Relaxed structures: I4/m Nb5Se4(110) on P4/nmm BaHCl(101)

6 cells of Nb5Se4(110) on 4 of BaHCl(101), with [1-13] along [010]; the film is strained by +3.2% and −1.6% in the plane and −0.7% along its normal. The learned potential PET-MAD placed the film on the substrate, for up to three pairs of terminations. DFT then relaxed up to 6 Å on each side of the interface, with the rest of the substrate held and the rest of the film rigid, and the same atoms of each slab alone.

The interface (40 Ba, 40 Cl, 40 H, 60 Nb and 48 Se atoms), relaxed in r2SCAN+rVV10:
228
Lattice="-8.7381 0 0 -4.369 -16.8227 0 0 0 44.8" pbc="T T F"
Cl -10.915 -13.53 6.745
Cl -6.546 -13.53 6.745
Cl -6.546 -5.119 6.745
Cl -2.177 -5.119 6.745
H -10.919 -10.142 7.164
H -6.551 -10.142 7.164
H -6.551 -1.73 7.164
H -2.182 -1.73 7.164
Ba -8.732 -11.554 7.876
Ba -4.363 -11.554 7.876
Ba -8.732 -3.142 7.876
Ba -4.363 -3.142 7.876
Ba -10.92 -16.189 8.337
Ba -6.551 -16.189 8.337
Ba -6.551 -7.777 8.337
Ba -2.182 -7.777 8.337
H -8.737 -9.055 8.97
H -4.368 -9.055 8.97
H -8.737 -0.644 8.97
H -4.368 -0.644 8.97
Cl -8.737 -14.244 9.709
Cl -4.368 -14.244 9.709
Cl -8.737 -5.833 9.709
Cl -4.368 -5.833 9.709
Cl -10.921 -11.186 10.332
Cl -6.552 -11.186 10.332
Cl -6.552 -2.775 10.332
Cl -2.183 -2.775 10.332
H -10.923 -16.369 10.947
H -6.554 -16.369 10.947
H -6.554 -7.958 10.947
H -2.185 -7.958 10.947
Ba -8.736 -9.229 11.706
Ba -4.367 -9.229 11.706
Ba -8.736 -0.818 11.706
Ba -4.367 -0.818 11.706
Ba -10.923 -13.94 12.034
Ba -6.554 -13.94 12.034
Ba -6.554 -5.529 12.034
Ba -2.184 -5.529 12.034
H -8.738 -15.22 12.812
H -4.369 -15.22 12.812
H -8.738 -6.808 12.812
H -4.369 -6.808 12.812
Cl -8.738 -11.955 13.384
Cl -4.369 -11.955 13.384
Cl -8.738 -3.543 13.384
Cl -4.369 -3.543 13.384
Cl -10.923 -8.938 14.106
Cl -6.554 -8.938 14.106
Cl -6.554 -0.527 14.106
Cl -2.184 -0.527 14.106
H -10.923 -14.085 14.678
H -6.554 -14.085 14.678
H -6.554 -5.673 14.678
H -2.184 -5.673 14.678
Ba -8.738 -15.364 15.456
Ba -4.369 -15.364 15.456
Ba -8.738 -6.953 15.456
Ba -4.369 -6.953 15.456
Ba -10.923 -11.671 15.767
Ba -6.554 -11.671 15.767
Ba -6.554 -3.26 15.767
Ba -2.184 -3.26 15.767
H -8.738 -12.95 16.545
H -4.369 -12.95 16.545
H -8.738 -4.539 16.545
H -4.369 -4.539 16.545
Cl -8.738 -9.685 17.117
Cl -4.369 -9.685 17.117
Cl -8.738 -1.274 17.117
Cl -4.369 -1.274 17.117
Cl -10.923 -15.08 17.84
Cl -6.554 -15.08 17.84
Cl -6.554 -6.669 17.84
Cl -2.184 -6.669 17.84
H -10.923 -11.815 18.412
H -6.554 -11.815 18.412
H -6.554 -3.404 18.412
H -2.184 -3.404 18.412
Ba -8.738 -13.095 19.189
Ba -4.369 -13.095 19.189
Ba -8.738 -4.683 19.189
Ba -4.369 -4.683 19.189
Ba -10.972 -9.406 19.473
Ba -6.556 -9.44 19.513
Ba -6.556 -1.006 19.542
Ba -2.14 -1.019 19.539
H -8.785 -10.672 20.203
H -4.375 -10.705 20.346
H -8.707 -2.264 20.348
H -4.349 -2.203 20.287
Cl -4.367 -7.39 20.748
Cl -8.75 -15.842 20.856
Cl -8.785 -7.54 20.932
Cl -4.312 -15.85 21.015
Cl -6.573 -12.83 21.35
Cl -2.204 -4.293 21.442
Cl -6.468 -4.275 21.529
Cl -10.874 -12.851 21.643
H -11.085 -9.568 22.145
H -6.615 -9.539 22.212
H -6.544 -1.123 22.263
H -2.071 -1.077 22.27
Ba -8.898 -10.705 22.786
Ba -4.291 -2.265 22.912
Ba -4.426 -10.902 23.065
Ba -6.455 -7.01 23.088
Ba -8.69 -2.455 23.085
Ba -6.662 -15.424 23.189
Ba -2.285 -7.231 23.247
Ba -10.746 -15.563 23.393
H -4.486 -8.431 23.641
H -8.641 -16.768 23.862
Cl -8.813 -5.359 23.955
Cl -3.987 -4.928 24.327
Cl -4.338 -14.024 24.373
Cl -6.937 -12.073 24.386
H -9.337 -8.976 24.728
H -7.521 -0.606 24.743
Se -10.312 -11.912 25.972
Se -1.588 -0.706 25.952
Se -6.063 -6.415 26.241
Se -7.957 -14.646 26.371
Se -3.551 -8.951 26.366
Se -7.889 -3.374 26.417
Nb -5.273 -15.031 26.736
Nb -9.639 -9.406 26.65
Nb -5.264 -3.933 26.719
Nb -7.732 -0.699 26.661
Nb -7.718 -11.948 26.785
Nb -3.451 -6.27 26.763
Se -9.418 -6.714 27.102
Se -5.013 -1.162 27.053
Se -4.985 -12.303 27.18
Se -11.444 -15.065 27.274
Se -7.109 -9.437 27.277
Se -2.722 -3.811 27.278
Nb -7.279 -16.604 28.161
Nb -9.658 -13.389 28.208
Nb -2.881 -10.961 28.19
Nb -0.911 -2.168 28.203
Nb -5.292 -7.854 28.314
Nb -7.343 -5.365 28.291
Nb -6.768 -13.716 28.747
Nb -2.399 -8.111 28.743
Nb -6.774 -2.481 28.744
Nb -4.556 -16.429 28.891
Nb -8.93 -10.81 28.9
Nb -4.577 -5.221 28.918
Nb -10.456 -16.664 29.22
Nb -3.988 -13.644 29.242
Nb -6.091 -11.041 29.25
Nb -8.359 -8.029 29.239
Nb -1.733 -5.448 29.224
Nb -4.002 -2.432 29.219
Se -8.577 -15.091 30.173
Se -4.194 -9.499 30.223
Se -8.608 -3.847 30.21
Se -10.784 -12.285 30.367
Se -6.434 -6.687 30.421
Se -2.054 -1.063 30.354
Nb -6.016 -15.336 31.025
Nb -8.201 -12.533 31.025
Nb -10.385 -9.729 31.025
Nb -3.832 -6.925 31.025
Nb -6.016 -4.121 31.025
Nb -8.201 -1.317 31.025
Se -12.064 -15.507 31.173
Se -5.511 -12.704 31.173
Se -7.695 -9.9 31.173
Se -9.88 -7.096 31.173
Se -3.326 -4.292 31.173
Se -5.511 -1.488 31.173
Se -6.889 -16.005 33.4
Se -9.073 -13.201 33.4
Se -11.258 -10.397 33.4
Se -4.704 -7.593 33.4
Se -6.889 -4.79 33.4
Se -9.073 -1.986 33.4
Nb -4.202 -16.173 33.554
Nb -6.387 -13.369 33.554
Nb -8.572 -10.565 33.554
Nb -2.018 -7.762 33.554
Nb -4.202 -4.958 33.554
Nb -6.387 -2.154 33.554
Se -10.352 -16.416 34.151
Se -3.798 -13.612 34.151
Se -5.983 -10.808 34.151
Se -8.168 -8.004 34.151
Se -1.614 -5.2 34.151
Se -3.798 -2.397 34.151
Nb -8.479 -14.988 35.308
Nb -10.664 -12.184 35.308
Nb -4.11 -9.38 35.308
Nb -6.295 -6.577 35.308
Nb -8.479 -3.773 35.308
Nb -1.926 -0.969 35.308
Nb -5.625 -15.029 35.723
Nb -7.809 -12.225 35.723
Nb -9.994 -9.421 35.723
Nb -3.44 -6.618 35.723
Nb -5.625 -3.814 35.723
Nb -7.809 -1.01 35.723
Nb -11.536 -15.086 36.177
Nb -4.982 -12.283 36.177
Nb -7.167 -9.479 36.177
Nb -9.351 -6.675 36.177
Nb -2.798 -3.871 36.177
Nb -4.982 -1.067 36.177
Se -7.511 -16.488 37.373
Se -9.695 -13.684 37.373
Se -3.142 -10.88 37.373
Se -5.326 -8.077 37.373
Se -7.511 -5.273 37.373
Se -0.957 -2.469 37.373
Nb -4.907 -16.721 37.684
Nb -7.091 -13.917 37.684
Nb -9.276 -11.113 37.684
Nb -2.722 -8.309 37.684
Nb -4.907 -5.505 37.684
Nb -7.091 -2.702 37.684
Se -4.459 -14.12 38.112
Se -6.644 -11.316 38.112
Se -8.828 -8.512 38.112
Se -2.275 -5.708 38.112
Se -4.459 -2.905 38.112
Se -6.644 -0.101 38.112

The strained slab of I4/m Nb5Se4(110) alone (60 Nb and 48 Se atoms), relaxed in r2SCAN+rVV10:
108
Lattice="-8.7381 0 0 -4.369 -16.8227 0 0 0 25.6" pbc="T T F"
Se -7.895 -14.564 6.922
Se -10.079 -11.76 6.922
Se -3.526 -8.957 6.922
Se -5.71 -6.153 6.922
Se -7.895 -3.349 6.922
Se -1.341 -0.545 6.922
Nb -5.275 -14.777 7.373
Nb -7.46 -11.973 7.373
Nb -9.644 -9.17 7.373
Nb -3.091 -6.366 7.373
Nb -5.275 -3.562 7.373
Nb -7.46 -0.758 7.373
Se -11.402 -14.996 7.644
Se -4.848 -12.193 7.644
Se -7.033 -9.389 7.644
Se -9.217 -6.585 7.644
Se -2.663 -3.781 7.644
Se -4.848 -0.978 7.644
Nb -7.391 -16.412 8.864
Nb -9.575 -13.609 8.864
Nb -3.022 -10.805 8.864
Nb -5.206 -8.001 8.864
Nb -7.391 -5.197 8.864
Nb -0.837 -2.393 8.864
Nb -4.598 -16.496 9.357
Nb -6.783 -13.692 9.357
Nb -8.967 -10.888 9.357
Nb -2.413 -8.085 9.357
Nb -4.598 -5.281 9.357
Nb -6.783 -2.477 9.357
Nb -10.514 -16.56 9.717
Nb -3.96 -13.756 9.717
Nb -6.145 -10.952 9.717
Nb -8.329 -8.149 9.717
Nb -1.776 -5.345 9.717
Nb -3.96 -2.541 9.717
Se -8.623 -15.126 10.871
Se -10.807 -12.322 10.871
Se -4.254 -9.518 10.871
Se -6.438 -6.714 10.871
Se -8.623 -3.91 10.871
Se -2.069 -1.107 10.871
Nb -6.025 -15.356 11.536
Nb -8.21 -12.552 11.536
Nb -10.394 -9.748 11.536
Nb -3.841 -6.944 11.536
Nb -6.025 -4.141 11.536
Nb -8.21 -1.337 11.536
Se -12.073 -15.527 11.684
Se -5.52 -12.723 11.684
Se -7.704 -9.919 11.684
Se -9.889 -7.115 11.684
Se -3.335 -4.312 11.684
Se -5.52 -1.508 11.684
Se -6.898 -16.024 13.911
Se -9.082 -13.22 13.911
Se -11.267 -10.417 13.911
Se -4.713 -7.613 13.911
Se -6.898 -4.809 13.911
Se -9.082 -2.005 13.911
Nb -4.211 -16.192 14.065
Nb -6.396 -13.389 14.065
Nb -8.58 -10.585 14.065
Nb -2.027 -7.781 14.065
Nb -4.211 -4.977 14.065
Nb -6.396 -2.173 14.065
Se -10.361 -16.435 14.663
Se -3.807 -13.631 14.663
Se -5.992 -10.828 14.663
Se -8.176 -8.024 14.663
Se -1.623 -5.22 14.663
Se -3.807 -2.416 14.663
Nb -8.488 -15.007 15.82
Nb -10.673 -12.204 15.82
Nb -4.119 -9.4 15.82
Nb -6.304 -6.596 15.82
Nb -8.488 -3.792 15.82
Nb -1.935 -0.989 15.82
Nb -5.634 -15.048 16.234
Nb -7.818 -12.245 16.234
Nb -10.003 -9.441 16.234
Nb -3.449 -6.637 16.234
Nb -5.634 -3.833 16.234
Nb -7.818 -1.029 16.234
Nb -11.545 -15.106 16.688
Nb -4.991 -12.302 16.688
Nb -7.176 -9.498 16.688
Nb -9.36 -6.694 16.688
Nb -2.807 -3.891 16.688
Nb -4.991 -1.087 16.688
Se -7.52 -16.507 17.885
Se -9.704 -13.704 17.885
Se -3.151 -10.9 17.885
Se -5.335 -8.096 17.885
Se -7.52 -5.292 17.885
Se -0.966 -2.488 17.885
Nb -4.916 -16.74 18.196
Nb -7.1 -13.936 18.196
Nb -9.285 -11.132 18.196
Nb -2.731 -8.329 18.196
Nb -4.916 -5.525 18.196
Nb -7.1 -2.721 18.196
Se -4.468 -14.139 18.624
Se -6.653 -11.335 18.624
Se -8.837 -8.531 18.624
Se -2.284 -5.728 18.624
Se -4.468 -2.924 18.624
Se -6.653 -0.12 18.624
